Relaxed structures: amorphous Hf55Al36Ti9 oxide

A learned potential made each cell by melting and quenching, and DFT then relaxed it at 0 K.

A cell of the glass, with its volume free (Al12Hf19O62Ti3), relaxed in r2SCAN+rVV10:
96
Lattice="10.4733 0 0 0 10.4733 0 0 0 10.4733" pbc="T T T"
O 8.301 8.715 0.054
Hf 7.376 0.134 0.233
O 0.25 2.85 0.266
Hf 4.269 2.721 0.367
O 6.033 4.039 0.355
Al 9.671 4.593 0.515
O 0.997 5.079 0.624
O 5.011 7.164 0.563
Hf 3.304 8.215 0.554
O 0.959 8.018 0.719
O 5.85 1.476 0.947
Ti 9.936 1.601 1.363
O 3.647 4.364 1.49
Hf 9.523 7.837 1.549
O 6.391 9.522 1.775
O 8.179 1.413 1.875
O 3.414 1.552 1.865
O 8.84 4.004 1.945
Hf 6.942 3.015 2.017
Hf 4.971 5.891 2.039
O 3.038 6.797 2.232
O 0.612 0.588 2.307
O 7.809 6.92 2.257
O 3.597 9.337 2.372
Hf 1.902 4.958 2.456
Hf 5.068 0.341 2.652
O 10.225 6.197 2.73
Al 2.02 1.501 2.973
O 1.455 3.15 3.041
O 6.469 4.809 2.968
O 9.118 9.158 3.031
O 5.592 2.366 3.342
Al 2.798 8.15 3.397
Hf 8.471 5.278 3.541
O 5.349 7.289 3.542
O 1.075 8.43 3.486
Hf 7.113 8.449 3.491
O 6.81 10.337 4.015
O 4.101 4.757 4.096
Ti 0.027 10.122 4.113
O 1.847 5.908 4.249
O 1.862 0.436 4.433
O 7.781 3.404 4.412
O 4.536 0.31 4.645
O 9.512 0.996 4.66
Hf 0.179 7.041 4.711
O 8.461 7.147 4.784
Hf 5.673 3.748 4.903
O 9.845 5.025 5.022
O 3.351 8.242 5.068
Al 4.893 7.139 5.296
Al 2.896 5.033 5.355
Al 8.446 2.127 5.465
O 6.165 5.731 5.629
Al 6.073 10.421 5.605
O 6.173 8.435 5.719
O 10.416 8.962 5.69
Hf 3.166 10.19 5.902
O 6.961 1.448 6.155
O 4.375 2.953 6.195
O 1.918 3.955 6.291
O 3.753 6.167 6.445
O 0.905 6.518 6.476
Hf 7.527 6.86 6.608
O 9.202 2.871 6.858
Hf 10.442 4.523 6.913
O 5.11 0.207 7.091
O 2.359 0.887 7.24
Al 9.93 9.121 7.409
O 8.598 5.452 7.5
Hf 2.93 2.663 7.573
Hf 2.458 7.25 7.586
O 3.431 8.941 7.607
O 9.942 0.303 7.731
O 8.313 8.445 7.694
Al 6.117 1.795 7.785
O 6.329 3.588 7.777
O 0.816 2.909 8.287
O 0.572 8.132 8.394
O 6.593 6.704 8.578
Hf 9.507 1.869 8.688
O 0.817 5.331 8.655
Al 4.492 10.167 8.71
O 4.608 1.689 8.93
O 7.444 1.376 8.982
Hf 7.125 4.759 9.013
Al 7.255 8.233 9.169
O 6.113 9.557 9.343
O 3 3.542 9.481
O 2.627 6.922 9.524
O 8.733 3.815 9.682
Al 1.323 3.933 9.69
Ti 0.621 6.896 9.764
O 3.522 9.885 10.118
O 9.464 0.593 10.425
O 9.4 6.323 10.47

A cell of the glass, with its volume free (Al12Hf19O64Ti4), relaxed in r2SCAN+rVV10:
99
Lattice="10.4667 0 0 0 10.4667 0 0 0 10.4667" pbc="T T T"
Al 3.297 1.555 0.322
O 3.043 4.185 0.438
O 4.113 0.003 0.723
O 7.467 6.597 0.816
O 6.746 9.236 0.793
Hf 1.32 5.394 1.001
O 2.253 7.245 1.298
Ti 4.567 4.829 1.386
Hf 8.053 0.146 1.533
Hf 0.718 8.672 1.491
O 8.426 2.46 1.629
O 5.009 6.63 1.642
Al 1.197 1.953 1.807
O 0.513 3.665 1.8
O 10.344 6.668 1.835
Al 6.412 7.783 1.778
O 9.149 8.96 1.91
O 0.752 0.198 1.974
O 6.214 1.056 1.954
O 3.024 1.792 2.115
Al 8.642 6.422 2.105
O 5.875 3.861 2.153
O 3.213 5.081 2.783
Hf 3.543 7.568 2.797
O 5.304 8.773 2.845
Ti 6.796 2.542 2.93
Hf 4.423 0.351 2.975
O 8.569 4.953 3.023
O 2.796 9.464 2.985
Al 9.734 3.423 3.106
O 7.513 7.501 3.222
O 8.162 0.289 3.629
O 0.304 1.91 3.613
O 0.501 8.652 3.725
Hf 1.311 0.133 4.103
O 5.441 1.946 4.082
O 2.155 6.833 4.101
Hf 8.96 8.914 4.063
O 8.221 2.902 4.236
O 4.513 6.761 4.455
O 10.398 4.319 4.586
Ti 3.207 5.271 4.615
O 3.084 0.967 4.781
Hf 5.925 8.108 4.894
O 4.965 9.925 4.857
O 4.904 4.405 5.067
Hf 8.623 5.088 5.119
O 2.542 3.542 5.219
O 9.475 7.034 5.158
O 10.089 10.23 5.318
Hf 9.002 1.436 5.494
Hf 1.021 7.58 5.521
Hf 4.238 2.503 5.575
O 7.671 8.815 5.685
O 2.029 9.39 5.831
O 6.909 6.343 5.866
Al 0.953 3.913 5.992
O 1.618 5.635 6.12
Ti 3.857 10.043 6.364
O 0.02 2.454 6.491
O 7.491 4.005 6.515
Al 5.898 4.894 6.484
O 4.828 8.356 6.632
O 4.748 1.052 6.97
O 7.888 1.121 7.008
O 9.696 5.08 7.108
Hf 8.299 7.483 7.193
O 5.062 3.388 7.366
O 4.694 5.706 7.518
O 2.074 7.624 7.451
O 10.28 7.764 7.491
O 2.092 0.798 7.759
O 1.797 3.834 7.965
Al 8.347 4.19 8.113
Hf 0.922 5.958 8.148
O 10.086 0.253 8.242
Hf 3.924 7.39 8.209
Hf 1.237 9.474 8.169
Al 5.732 2.041 8.383
O 7.862 8.858 8.444
Al 8.225 0.121 8.466
Hf 0.718 2.037 8.477
O 7.646 5.877 8.515
O 3.64 9.416 8.576
Hf 3.757 4.248 8.876
O 6.378 0.507 8.963
O 7.106 3.093 9.124
O 9.551 3.216 9.154
O 2.735 6.016 9.215
O 4.296 2.3 9.536
O 5.458 7.613 9.559
Al 6.552 6.223 9.833
Hf 5.307 9.645 9.844
O 0.197 5.57 9.913
O 0.972 8.95 10.028
O 5.322 4.969 10.092
O 8.555 0.789 10.166
Al 8.357 2.539 10.27
O 1.557 1.824 10.415

A cell of the glass, with its volume free (Al14Hf20O67Ti3), relaxed in r2SCAN+rVV10:
104
Lattice="10.5579 0 0 0 10.5579 0 0 0 10.5579" pbc="T T T"
O 0.116 6.347 0.056
O 5.383 1.382 0.199
O 2.797 5.861 0.547
Hf 9.418 9.481 0.563
Al 3.039 4.104 0.786
O 3.485 8.24 0.757
O 9.949 0.921 0.88
O 6.244 7.099 0.886
O 4.911 4.646 0.991
O 0.778 8.45 1.122
O 2.955 0.14 1.178
O 1.186 3.845 1.237
O 5.668 9.613 1.259
Hf 1.509 1.657 1.48
O 7.798 2.227 1.544
Hf 6.787 4.077 1.505
O 8.976 4.802 1.458
O 8.819 7.777 1.527
Al 10.37 7.002 1.639
Hf 4.354 6.541 1.705
Hf 6.246 0.852 2.006
O 3.194 2.741 1.983
Ti 2.356 9.144 2.112
O 8.089 10.192 2.055
Hf 6.997 8.355 2.383
Ti 9.023 1.341 2.528
O 5.684 2.673 2.746
Hf 10.492 4.301 2.744
O 1.001 10.443 2.682
O 10.515 2.304 2.929
O 2.719 7.408 2.882
O 0.488 6.221 3.036
O 6.676 5.265 3.18
O 3.933 5.217 3.364
O 5.359 7.555 3.468
O 6.045 10.108 3.716
O 3.246 9.638 3.765
Hf 4.063 3.007 3.865
O 7.896 1.415 3.969
O 8.179 7.572 3.957
O 1.741 4.06 4.228
Al 7.892 5.838 4.338
Hf 2.208 6.091 4.35
O 2.647 1.633 4.376
Al 4.771 9.016 4.359
O 9.27 4.739 4.536
Al 5.218 5.768 4.616
Hf 1.537 10.366 4.653
O 0.419 8.722 4.849
O 0.279 1.255 5.213
O 5.126 1.536 5.201
Ti 6.872 0.772 5.363
Al 1.544 2.668 5.387
O 4.768 4.17 5.459
O 6.692 6.053 5.607
O 3.856 6.722 5.556
Hf 9.206 8.341 5.567
O 7.701 9.734 5.714
O 0.965 5.99 5.967
O 4.726 9.241 6.105
Al 9.911 5.005 6.269
O 8.175 1.845 6.543
Al 9.898 1.818 6.539
O 0.219 3.404 6.47
O 9.027 6.593 6.47
O 2.333 10.102 6.535
Hf 4.079 0.67 6.753
O 2.62 2.219 6.839
Al 4.563 4.355 7.23
O 9.568 9.48 7.235
O 6.168 0.497 7.309
Al 7.42 6.119 7.37
Hf 4.764 7.564 7.386
O 8.382 4.469 7.474
O 2.823 4.586 7.458
Al 1.736 6.043 7.575
O 6.91 7.937 7.622
O 5.576 5.733 7.786
O 0.3 1.23 7.884
Hf 7.694 9.892 7.942
Hf 0.983 9.59 7.988
O 5.461 3.034 8.132
O 0.837 7.601 8.218
Hf 7.576 2.798 8.412
Hf 1.522 3.11 8.42
O 3.145 6.924 8.382
O 0.585 4.986 8.536
O 3.946 0.785 8.753
O 8.276 0.988 9.097
O 7.955 6.347 9.216
O 5.222 8.492 9.239
O 9.685 3.049 9.268
O 2.432 9.323 9.376
Al 4.569 2.279 9.483
Al 10.094 1.304 9.593
O 10.444 10.023 9.587
O 3.219 3.346 9.746
Al 6.799 7.617 9.746
Hf 9.35 5 9.824
O 7.86 9.051 9.885
Hf 1.923 7.39 10.036
O 1.276 1.798 10.065
O 7.36 3.918 10.087
Hf 4.24 9.956 10.294

A cell of the glass, with its volume free (Al12Hf20O64Ti3), relaxed in r2SCAN+rVV10:
99
Lattice="10.4758 0 0 0 10.4758 0 0 0 10.4758" pbc="T T T"
O 9.524 0.404 0.074
O 7.887 2.482 0.211
O 5.079 5.593 0.169
Al 0.669 5.731 0.193
Al 7.693 0.621 0.681
O 8.311 5.281 0.983
O 2.246 8.725 1.062
O 7.6 9.358 1.174
Hf 0.351 9.57 1.182
Hf 8.321 7.384 1.292
Hf 3.45 10.365 1.624
O 9.99 2.674 1.748
O 6.22 7.254 1.746
O 5.493 0.377 1.778
O 3.527 4.666 1.809
O 0.634 5.287 1.843
O 1.494 0.492 2.03
Al 5.275 5.561 1.98
O 10.138 7.973 2.079
Al 6.016 9.1 2.101
Hf 8.319 3.785 2.226
O 6.243 4.042 2.388
O 7.544 1.634 2.53
Al 2.061 4.835 2.726
O 4.305 8.806 2.693
Hf 5.497 2.194 2.931
O 9.601 0.012 2.984
O 3.594 1.489 2.995
Hf 0.33 1.552 3.291
O 8.279 6.745 3.268
O 4.916 6.129 3.639
O 1.99 6.361 3.635
O 1.599 3.427 3.741
O 9.444 4.468 3.725
Hf 10.328 6.597 3.653
O 6.889 9.271 3.692
Hf 7.99 0.396 4.18
Hf 3.477 7.636 4.163
O 4.366 3.429 4.432
Al 2.91 2.309 4.468
Hf 6.798 7.319 4.491
O 6.289 1.672 4.746
O 10.241 8.173 4.787
O 1.494 1.248 4.91
O 9.384 1.922 4.926
O 2.481 9.08 4.908
Al 4.827 5.013 5.141
O 6.629 5.378 5.208
Hf 0.02 3.911 5.433
O 5.093 8.13 5.413
O 0.001 5.869 5.621
O 3.75 1.358 5.807
O 3.568 6.1 5.868
O 7.9 7.981 5.983
O 7.988 0.265 6.301
Ti 5.239 2.281 6.33
Hf 2.334 10.385 6.339
O 1.688 3.939 6.502
O 8.893 3.758 6.585
Al 8.537 1.985 6.706
Hf 10.061 7.64 6.67
O 5.076 4.071 6.767
O 0.566 9.532 6.826
Hf 7.181 4.862 7.071
Al 4.761 7.91 7.113
Al 7.532 9.239 7.169
O 6.923 2.524 7.326
Hf 2.508 5.455 7.489
O 6.094 6.583 7.61
O 8.801 6.092 7.675
O 1.28 7.022 7.826
O 3.475 9.293 7.761
O 5.95 9.131 7.935
O 1.757 1.102 8.013
O 4.753 1.524 8.13
O 8.953 8.958 8.141
O 9.486 1.774 8.242
O 3.882 6.911 8.4
Hf 10.294 10.386 8.442
O 3.01 3.988 8.882
Al 4.934 10.268 9.029
O 7.206 4.48 9.088
Ti 2.831 2.012 9.186
Hf 6.241 2.596 9.379
Ti 8.713 5.717 9.43
Hf 2.568 8.115 9.53
Hf 5.687 7.103 9.559
O 10.265 4.489 9.681
O 0.917 9.312 9.652
O 6.491 0.597 9.768
O 7.605 7.208 9.839
O 3.535 0.481 10.123
Hf 9.982 2.551 10.174
O 2.316 6.103 10.197
O 4.603 8.729 10.168
O 1.473 2.288 10.335
O 9.94 6.944 10.291
O 4.628 2.971 10.461
Al 3.646 4.56 10.474
